Relaxed crystal structures

YCrOTe2 (C2/m), relaxed in r2SCAN:
{"group": "C2/m", "cell": {"a": 11.934, "b": 3.921, "c": 9.278, "beta": 95.44}, "sites": [["Y", "4i", 0.2103, 0, 0.3467], ["Cr", "2a", 0, 0, 0], ["Cr", "2d", 0, 0.5, 0.5], ["O", "4i", 0.3342, 0, 0.5466], ["Te", "4i", 0.0595, 0, 0.7089], ["Te", "4i", 0.351, 0, 0.9314]]}

LaCrO3 (R-3c), relaxed in r2SCAN:
{"group": "R-3c", "cell": {"a": 5.525, "c": 13.282}, "sites": [["La", "6a", 0, 0, 0.25], ["Cr", "6b", 0, 0, 0], ["O", "18e", 0.5604, 0, 0.25]]}

CaPbCr2O6 (Imm2), relaxed in r2SCAN:
{"group": "Imm2", "cell": {"a": 5.398, "b": 7.426, "c": 5.449}, "sites": [["Ca", "2a", 0, 0, 0], ["Pb", "2b", 0, 0.5, 0.0245], ["Cr", "4d", 0, 0.2483, 0.5098], ["O", "2a", 0, 0, 0.4293], ["O", "2b", 0, 0.5, 0.5778], ["O", "8e", 0.2489, 0.2079, 0.7603]]}

LiBiCr2O6 (R3), relaxed in r2SCAN:
{"group": "R3", "cell": {"a": 5.255, "c": 13.142}, "sites": [["Li", "3a", 0, 0, 0.295], ["Bi", "3a", 0, 0, 0.7821], ["Cr", "3a", 0, 0, 0.011], ["Cr", "3a", 0, 0, 0.5135], ["O", "9b", 0.6007, 0.0089, 0.2509], ["O", "9b", 0.4312, 0.0076, 0.752]]}

BiCuCr2O6 (P1), relaxed in r2SCAN:
{"group": "P1", "cell": {"a": 5.242, "b": 5.244, "c": 5.352, "alpha": 62.22, "beta": 61.15, "gamma": 61.02}, "sites": [["Bi", "1a", 0, 0, 0], ["Cu", "1a", 0.5098, 0.5216, 0.4397], ["Cr", "1a", 0.2227, 0.2195, 0.3282], ["Cr", "1a", 0.7314, 0.7247, 0.8122], ["O", "1a", 0.0938, 0.4454, 0.61], ["O", "1a", 0.3938, 0.9781, 0.0739], ["O", "1a", 0.4575, 0.8417, 0.5979], ["O", "1a", 0.5466, 0.3974, 0.1154], ["O", "1a", 0.8753, 0.0685, 0.5986], ["O", "1a", 0.9333, 0.5504, 0.1258]]}

AgBiCr2O6 (R3), relaxed in r2SCAN:
{"group": "R3", "cell": {"a": 5.375, "c": 13.216}, "sites": [["Ag", "3a", 0, 0, 0.268], ["Bi", "3a", 0, 0, 0.7819], ["Cr", "3a", 0, 0, 0.0117], ["Cr", "3a", 0, 0, 0.5086], ["O", "9b", 0.5735, 0.012, 0.2488], ["O", "9b", 0.4337, -0.0002, 0.7539]]}

In2CrWO6 (R-3), relaxed in r2SCAN:
{"group": "R-3", "cell": {"a": 5.535, "c": 13.505}, "sites": [["In", "6c", 0, 0, 0.2493], ["Cr", "3a", 0, 0, 0], ["W", "3b", 0, 0, 0.5], ["O", "18f", 0.0059, 0.4675, 0.2486]]}

LiCr2VO6 (R3), relaxed in r2SCAN:
{"group": "R3", "cell": {"a": 4.927, "c": 13.582}, "sites": [["Li", "3a", 0, 0, 0.36], ["V", "3a", 0, 0, 0.8391], ["Cr", "3a", 0, 0, 0.1374], ["Cr", "3a", 0, 0, 0.6407], ["O", "9b", 0.3332, 0.0079, 0.2269], ["O", "9b", 0.6964, -0.0209, 0.7356]]}

MgCrV2O6 (R3), relaxed in r2SCAN:
{"group": "R3", "cell": {"a": 4.982, "c": 13.686}, "sites": [["Mg", "3a", 0, 0, 0.356], ["Cr", "3a", 0, 0, 0.8453], ["V", "3a", 0, 0, 0.1524], ["V", "3a", 0, 0, 0.6471], ["O", "9b", 0.3055, -0.0089, 0.2464], ["O", "9b", 0.6856, -0.0239, 0.7498]]}

MgCrNb2O6 (R3), relaxed in r2SCAN:
{"group": "R3", "cell": {"a": 5.14, "c": 14.341}, "sites": [["Mg", "3a", 0, 0, 0.36], ["Cr", "3a", 0, 0, 0.8466], ["Nb", "3a", 0, 0, 0.1584], ["Nb", "3a", 0, 0, 0.6543], ["O", "9b", 0.3156, 0.0034, 0.2539], ["O", "9b", 0.6991, 0.0017, 0.754]]}

MgCrNb2O6 (R3), relaxed in r2SCAN:
{"group": "R3", "cell": {"a": 5.26, "c": 13.547}, "sites": [["Mg", "3a", 0, 0, 0.642], ["Cr", "3a", 0, 0, 0.8447], ["Nb", "3a", 0, 0, 0.1553], ["Nb", "3a", 0, 0, 0.3444], ["O", "9b", 0.3277, 0.0128, 0.2483], ["O", "9b", 0.7, 0.0011, 0.7513]]}

Pb2CrTiO6 (I4mm), relaxed in r2SCAN:
{"group": "I4mm", "cell": {"a": 5.406, "c": 8.811}, "sites": [["Pb", "4b", 0, 0.5, 0.268], ["Cr", "2a", 0, 0, -0.0111], ["Ti", "2a", 0, 0, 0.4986], ["O", "8c", 0.2486, 0.2486, 0.9451], ["O", "2a", 0, 0, 0.1818], ["O", "2a", 0, 0, 0.696]]}

CuCr2VO6 (R3), relaxed in r2SCAN:
{"group": "R3", "cell": {"a": 4.975, "c": 13.59}, "sites": [["Cu", "3a", 0, 0, 0.36], ["V", "3a", 0, 0, 0.8513], ["Cr", "3a", 0, 0, 0.1509], ["Cr", "3a", 0, 0, 0.6504], ["O", "9b", 0.3241, 0.0052, 0.2415], ["O", "9b", 0.6975, -0.0201, 0.7489]]}
